Relaxed crystal structures

Ti4N5 (P-1), relaxed in r2SCAN:
{"group": "P-1", "cell": {"a": 6.589, "b": 6.64, "c": 5.148, "alpha": 105.48, "beta": 120.53, "gamma": 89.81}, "sites": [["Ti", "2i", 0.5464, 0.4041, 0.2574], ["Ti", "2i", 0.9487, 0.5934, 0.2494], ["Ti", "2i", 0.7652, 0.9923, 0.2379], ["Ti", "2i", 0.3408, 0.8147, 0.2525], ["N", "2i", 0.2534, 0.5152, 0.248], ["N", "2i", 0.8387, 0.3029, 0.2459], ["N", "2i", 0.0567, 0.8879, 0.2825], ["N", "2i", 0.4612, 0.0965, 0.2543], ["N", "2i", 0.6436, 0.6958, 0.2243]]}

Ti2Zn2N (P-3m1), relaxed in r2SCAN:
{"group": "P-3m1", "cell": {"a": 2.98, "c": 8.656}, "sites": [["N", "1a", 0, 0, 0], ["Ti", "2d", "1/3", "2/3", 0.1318], ["Zn", "2d", "1/3", "2/3", 0.6171]]}

Zn17Ti15N32 (P1), relaxed in r2SCAN:
{"group": "P1", "cell": {"a": 11.346, "b": 6.517, "c": 10.354, "alpha": 90.01, "beta": 89.9, "gamma": 90.04}, "sites": [["Zn", "1a", 0.0375, 0.125, 0], ["Ti", "1a", 0.5319, 0.1207, 0.002], ["Ti", "1a", 0.0321, 0.1198, 0.5019], ["Ti", "1a", 0.532, 0.1213, 0.5024], ["Ti", "1a", 0.449, 0.8692, 0.2523], ["Ti", "1a", 0.9478, 0.8695, 0.2513], ["Ti", "1a", 0.4485, 0.8688, 0.7523], ["Ti", "1a", 0.9481, 0.8717, 0.756], ["Ti", "1a", 0.2828, 0.3697, 0.0029], ["Ti", "1a", 0.7814, 0.3687, 0.002], ["Ti", "1a", 0.2821, 0.3688, 0.5024], ["Ti", "1a", 0.7819, 0.3692, 0.5013], ["Ti", "1a", 0.1988, 0.6209, 0.2525], ["Ti", "1a", 0.6985, 0.622, 0.2522], ["Ti", "1a", 0.1978, 0.6213, 0.753], ["Ti", "1a", 0.6984, 0.6209, 0.752], ["Zn", "1a", 0.0334, 0.6203, 0.0021], ["Zn", "1a", 0.5334, 0.6186, 0.0027], ["Zn", "1a", 0.0341, 0.6202, 0.503], ["Zn", "1a", 0.5337, 0.6193, 0.5026], ["Zn", "1a", 0.4469, 0.3711, 0.2527], ["Zn", "1a", 0.9469, 0.3746, 0.2506], ["Zn", "1a", 0.4467, 0.3715, 0.7529], ["Zn", "1a", 0.9472, 0.3703, 0.7519], ["Zn", "1a", 0.2834, 0.8719, 0.0022], ["Zn", "1a", 0.7835, 0.8705, 0.0018], ["Zn", "1a", 0.2842, 0.87, 0.5033], ["Zn", "1a", 0.7836, 0.8717, 0.5036], ["Zn", "1a", 0.1979, 0.1179, 0.2521], ["Zn", "1a", 0.6968, 0.1202, 0.2521], ["Zn", "1a", 0.1968, 0.1193, 0.7545], ["Zn", "1a", 0.6965, 0.119, 0.7526], ["N", "1a", 0.0277, 0.1155, 0.1988], ["N", "1a", 0.5261, 0.1099, 0.1882], ["N", "1a", 0.0265, 0.1104, 0.6871], ["N", "1a", 0.5256, 0.11, 0.6878], ["N", "1a", 0.4547, 0.8805, 0.4382], ["N", "1a", 0.954, 0.8792, 0.4367], ["N", "1a", 0.4553, 0.879, 0.9376], ["N", "1a", 0.9511, 0.8768, 0.94], ["N", "1a", 0.2762, 0.3804, 0.1897], ["N", "1a", 0.7763, 0.3818, 0.1888], ["N", "1a", 0.2758, 0.381, 0.6878], ["N", "1a", 0.7756, 0.38, 0.6865], ["N", "1a", 0.2047, 0.6095, 0.4385], ["N", "1a", 0.7048, 0.6105, 0.4382], ["N", "1a", 0.2038, 0.6113, 0.9381], ["N", "1a", 0.7034, 0.6082, 0.9375], ["N", "1a", 0.0361, 0.6318, 0.1995], ["N", "1a", 0.5354, 0.6297, 0.2002], ["N", "1a", 0.0346, 0.6315, 0.7001], ["N", "1a", 0.5354, 0.6301, 0.6996], ["N", "1a", 0.4452, 0.3606, 0.4504], ["N", "1a", 0.9463, 0.3605, 0.4496], ["N", "1a", 0.4464, 0.3605, 0.9498], ["N", "1a", 0.9421, 0.3694, 0.9467], ["N", "1a", 0.2861, 0.86, 0.2001], ["N", "1a", 0.7845, 0.8615, 0.1997], ["N", "1a", 0.2851, 0.8597, 0.7002], ["N", "1a", 0.7851, 0.8606, 0.7004], ["N", "1a", 0.1954, 0.1281, 0.4508], ["N", "1a", 0.6952, 0.1301, 0.45], ["N", "1a", 0.2032, 0.1312, 0.9494], ["N", "1a", 0.6944, 0.1287, 0.9496]]}

Ti4N5 (P-1), relaxed in r2SCAN:
{"group": "P-1", "cell": {"a": 6.626, "b": 6.649, "c": 6.604, "alpha": 72.68, "beta": 84.15, "gamma": 89.74}, "sites": [["Ti", "2i", 0.3986, 0.2124, 0.0037], ["Ti", "2i", 0.7927, 0.3963, -0.0002], ["Ti", "2i", 0.8513, 0.607, 0.335], ["Ti", "2i", 0.2763, 0.7837, 0.3346], ["Ti", "2i", 0.0735, 0.1965, 0.3271], ["Ti", "2i", 0.6667, 0.0057, 0.3325], ["N", "2i", 0.1071, 0.3132, -0.0013], ["N", "2i", 0.6883, 0.1138, -0.0029], ["N", "1e", 0.5, 0.5, 0], ["N", "2i", 0.5767, 0.7266, 0.3143], ["N", "2i", 0.156, 0.5037, 0.3333], ["N", "2i", 0.3609, 0.081, 0.3351], ["N", "2i", 0.7785, 0.2996, 0.3333], ["N", "2i", 0.9622, 0.8952, 0.347]]}

Ti29N35 (I4/m), relaxed in r2SCAN:
{"group": "I4/m", "cell": {"a": 6.647, "c": 29.113}, "sites": [["Ti", "2a", 0, 0, 0], ["Ti", "8h", 0.4078, 0.2126, 0], ["Ti", "16i", 0.8886, 0.7004, 0.0736], ["Ti", "16i", 0.3969, 0.2106, 0.1442], ["Ti", "16i", 0.896, 0.7105, 0.2146], ["N", "8h", 0.1023, 0.2987, 0], ["N", "2b", 0, 0, 0.5], ["N", "16i", 0.6038, 0.814, 0.0718], ["N", "16i", 0.1079, 0.3125, 0.1432], ["N", "16i", 0.6076, 0.8137, 0.2144], ["N", "4e", 0, 0, 0.0699], ["N", "4e", 0, 0, 0.3559], ["N", "4e", 0, 0, 0.2147]]}

Ti29N35 (P-1), relaxed in OFR2:
{"group": "P-1", "cell": {"a": 6.617, "b": 6.621, "c": 14.69, "alpha": 97.74, "beta": 92.59, "gamma": 89.98}, "sites": [["Ti", "1d", 0.5, 0, 0], ["Ti", "2i", 0.7041, 0.6069, -0.0033], ["Ti", "2i", 0.0995, 0.8085, -0.0001], ["Ti", "2i", 0.6053, 0.344, 0.1471], ["Ti", "2i", 0.0123, 0.5354, 0.1471], ["Ti", "2i", 0.8245, 0.9431, 0.149], ["Ti", "2i", 0.4172, 0.7549, 0.1468], ["Ti", "2i", 0.1261, 0.897, 0.2886], ["Ti", "2i", 0.5183, 0.0834, 0.288], ["Ti", "2i", 0.3326, 0.4774, 0.2876], ["Ti", "2i", 0.9389, 0.2905, 0.2883], ["Ti", "2i", 0.6384, 0.4386, 0.4291], ["Ti", "2i", 0.0333, 0.6246, 0.4293], ["Ti", "2i", 0.8469, 0.0194, 0.4294], ["Ti", "2i", 0.4531, 0.8329, 0.4292], ["N", "1c", 0, 0.5, 0], ["N", "2i", 0.1986, 0.0986, 0.9957], ["N", "2i", 0.5996, 0.3002, -0.0001], ["N", "2i", 0.3179, 0.4552, 0.1446], ["N", "2i", 0.9025, 0.2462, 0.1436], ["N", "2i", 0.1109, 0.8315, 0.1436], ["N", "2i", 0.5257, 0.0402, 0.1438], ["N", "2i", 0.7138, 0.6419, 0.1387], ["N", "2i", 0.8352, 0.9973, 0.2871], ["N", "2i", 0.4173, 0.7922, 0.2863], ["N", "2i", 0.6224, 0.3752, 0.2864], ["N", "2i", 0.0393, 0.5793, 0.2863], ["N", "2i", 0.2288, 0.1866, 0.2881], ["N", "2i", 0.3495, 0.5412, 0.4291], ["N", "2i", 0.9306, 0.3354, 0.429], ["N", "2i", 0.1363, 0.9162, 0.4288], ["N", "2i", 0.5551, 0.1222, 0.429], ["N", "2i", 0.7429, 0.7289, 0.4292]]}

ZnTi28N35 (I4/m), relaxed in r2SCAN:
{"group": "I4/m", "cell": {"a": 6.664, "c": 29.037}, "sites": [["Zn", "2a", 0, 0, 0], ["Ti", "8h", 0.4026, 0.2124, 0], ["Ti", "16i", 0.892, 0.7035, 0.0733], ["Ti", "16i", 0.3969, 0.2111, 0.1438], ["Ti", "16i", 0.8964, 0.7108, 0.2146], ["N", "8h", 0.1073, 0.3104, 0], ["N", "2b", 0, 0, 0.5], ["N", "16i", 0.6053, 0.8141, 0.0718], ["N", "16i", 0.1084, 0.3133, 0.1431], ["N", "16i", 0.6084, 0.8142, 0.2144], ["N", "4e", 0, 0, 0.0708], ["N", "4e", 0, 0, 0.3562], ["N", "4e", 0, 0, 0.2145]]}

Ti4N5 (P-1), relaxed in r2SCAN:
{"group": "P-1", "cell": {"a": 5.92, "b": 5.944, "c": 10.727, "alpha": 97.66, "beta": 81.85, "gamma": 90.1}, "sites": [["Ti", "2i", -0.003, 0.2442, 0.0056], ["Ti", "2i", 0.4968, 0.2448, 0.0029], ["Ti", "2i", 0.6819, 0.0412, 0.2059], ["Ti", "2i", 0.204, 0.5616, 0.2073], ["Ti", "2i", 0.6938, 0.5549, 0.2113], ["Ti", "2i", 0.9053, 0.8661, 0.3975], ["Ti", "2i", 0.3939, 0.3313, 0.4056], ["Ti", "2i", 0.8982, 0.3431, 0.402], ["N", "2i", 0.2509, 0.9972, 0.9911], ["N", "2i", 0.2477, 0.5018, 0.0033], ["N", "2i", 0.4545, 0.307, 0.2034], ["N", "2i", 0.4623, 0.7831, 0.1859], ["N", "2i", 0.9414, 0.3121, 0.1981], ["N", "2i", 0.9416, 0.7908, 0.2004], ["N", "2i", 0.6648, 0.1064, 0.3891], ["N", "2i", 0.6581, 0.5933, 0.4014], ["N", "2i", 0.1367, 0.1143, 0.4132], ["N", "2i", 0.1461, 0.588, 0.3975]]}

Zn23N16 (P1), relaxed in r2SCAN:
{"group": "P1", "cell": {"a": 8.435, "b": 8.407, "c": 8.309, "alpha": 109.27, "beta": 109.44, "gamma": 109.65}, "sites": [["Zn", "1a", 0.7735, 0.5475, 0.526], ["Zn", "1a", 0.5549, 0.5253, 0.7739], ["Zn", "1a", 0.6923, 0.9422, 0.9053], ["Zn", "1a", 0.973, 0.9494, 0.7184], ["Zn", "1a", 0.9659, 0.7313, 0.9891], ["Zn", "1a", 0.7772, 0.7421, 0.2578], ["Zn", "1a", 0.7371, 0.2659, 0.797], ["Zn", "1a", 0.2516, 0.7797, 0.7281], ["Zn", "1a", 0.9708, 0.5231, 0.2486], ["Zn", "1a", 0.5279, 0.2615, 0.9931], ["Zn", "1a", 0.2516, 0.9824, 0.5328], ["Zn", "1a", 0.4817, 0.2223, 0.452], ["Zn", "1a", 0.2642, 0.4922, 0.4843], ["Zn", "1a", 0.4571, 0.4991, 0.2559], ["Zn", "1a", 0.2793, 0.0294, 0.0503], ["Zn", "1a", 0.03, 0.0596, 0.2816], ["Zn", "1a", 0.0507, 0.2723, 0.0284], ["Zn", "1a", 0.2252, 0.278, 0.7524], ["Zn", "1a", 0.2886, 0.7526, 0.2568], ["Zn", "1a", 0.7617, 0.2109, 0.2718], ["Zn", "1a", 0.0256, 0.4726, 0.7519], ["Zn", "1a", 0.4726, 0.7558, 0.0225], ["Zn", "1a", 0.7239, 0.0099, 0.4956], ["N", "1a", 0.5055, 0.4822, 0.5014], ["N", "1a", 0.5068, 0.0041, 0.0005], ["N", "1a", 0.0083, 0.5082, 0.0062], ["N", "1a", 0.0092, 0.0078, 0.5063], ["N", "1a", 0.2671, 0.2458, 0.9955], ["N", "1a", 0.232, 0.9783, 0.2523], ["N", "1a", 1.0022, 0.2712, 0.2499], ["N", "1a", 0.7545, 0.2669, 0.5191], ["N", "1a", 0.2745, 0.5264, 0.7519], ["N", "1a", 0.5242, 0.7534, 0.2656], ["N", "1a", 0.7566, 0.7775, 0.0186], ["N", "1a", 0.7978, 0.0475, 0.7696], ["N", "1a", 0.0246, 0.7555, 0.7738], ["N", "1a", 0.2369, 0.729, 0.475], ["N", "1a", 0.7345, 0.4937, 0.2567], ["N", "1a", 0.486, 0.2538, 0.7388]]}

Zn3N2 (Ia-3), relaxed in OFR2:
{"group": "Ia-3", "cell": {"a": 9.702}, "sites": [["Zn", "48e", 0.3992, 0.1502, 0.3726], ["N", "8b", 0.25, 0.25, 0.25], ["N", "24d", 0.9798, 0, 0.25]]}

Ti33N40 (P4/m), relaxed in OFR2:
{"group": "P4/m", "cell": {"a": 6.624, "c": 16.581}, "sites": [["Ti", "1a", 0, 0, 0], ["Ti", "4j", 0.4075, 0.2125, 0], ["Ti", "8l", 0.8891, 0.7006, 0.1286], ["Ti", "8l", 0.3969, 0.2101, 0.2521], ["Ti", "8l", 0.8959, 0.71, 0.3757], ["Ti", "4k", 0.3962, 0.2098, 0.5], ["N", "4j", 0.1015, 0.2987, 0], ["N", "1c", 0.5, 0.5, 0], ["N", "8l", 0.6032, 0.8126, 0.1257], ["N", "2g", 0, 0, 0.1229], ["N", "8l", 0.1067, 0.3111, 0.2507], ["N", "2h", 0.5, 0.5, 0.2522], ["N", "8l", 0.6068, 0.8126, 0.3756], ["N", "2g", 0, 0, 0.3757], ["N", "4k", 0.1074, 0.3127, 0.5], ["N", "1d", 0.5, 0.5, 0.5]]}

Ti33N40 (P-1), relaxed in r2SCAN:
{"group": "P-1", "cell": {"a": 6.643, "b": 6.648, "c": 16.909, "alpha": 85.46, "beta": 80.96, "gamma": 90}, "sites": [["Ti", "1d", 0.5, 0, 0], ["Ti", "2i", 0.706, 0.6091, 0.9972], ["Ti", "2i", 0.0997, 0.8091, 0], ["Ti", "2i", 0.5383, 0.2732, 0.1291], ["Ti", "2i", 0.9455, 0.4653, 0.1292], ["Ti", "2i", 0.7578, 0.8723, 0.1307], ["Ti", "2i", 0.3507, 0.6855, 0.1289], ["Ti", "2i", 0.9964, 0.7608, 0.2528], ["Ti", "2i", 0.3879, 0.9467, 0.2524], ["Ti", "2i", 0.2029, 0.3406, 0.252], ["Ti", "2i", 0.8105, 0.1529, 0.2526], ["Ti", "2i", 0.4455, 0.2352, 0.3757], ["Ti", "2i", 0.8386, 0.4213, 0.3759], ["Ti", "2i", 0.6534, 0.8144, 0.376], ["Ti", "2i", 0.2605, 0.6287, 0.3758], ["Ti", "2i", 0.8962, 0.7105, 0.5001], ["Ti", "2i", 0.2898, 0.8963, 0.5], ["N", "1c", 0, 0.5, 0], ["N", "2i", 0.2004, 0.1007, 0.9959], ["N", "2i", 0.5992, 0.3, -0.0001], ["N", "2i", 0.2535, 0.3878, 0.1268], ["N", "2i", 0.8364, 0.1786, 0.1259], ["N", "2i", 0.0456, 0.7619, 0.126], ["N", "2i", 0.462, 0.9714, 0.1261], ["N", "2i", 0.6517, 0.5761, 0.121], ["N", "2i", 0.707, 0.8622, 0.2517], ["N", "2i", 0.2872, 0.6572, 0.2509], ["N", "2i", 0.4919, 0.2378, 0.2509], ["N", "2i", 0.9115, 0.442, 0.2508], ["N", "2i", 0.0989, 0.0496, 0.2526], ["N", "2i", 0.1578, 0.3391, 0.3759], ["N", "2i", 0.7359, 0.133, 0.3757], ["N", "2i", 0.9418, 0.7108, 0.3758], ["N", "2i", 0.3633, 0.9171, 0.3758], ["N", "2i", 0.5497, 0.525, 0.3758], ["N", "2i", 0.6084, 0.8141, 0.5002], ["N", "2i", 0.1863, 0.6085, 0.5], ["N", "1b", 0, 0, 0.5]]}
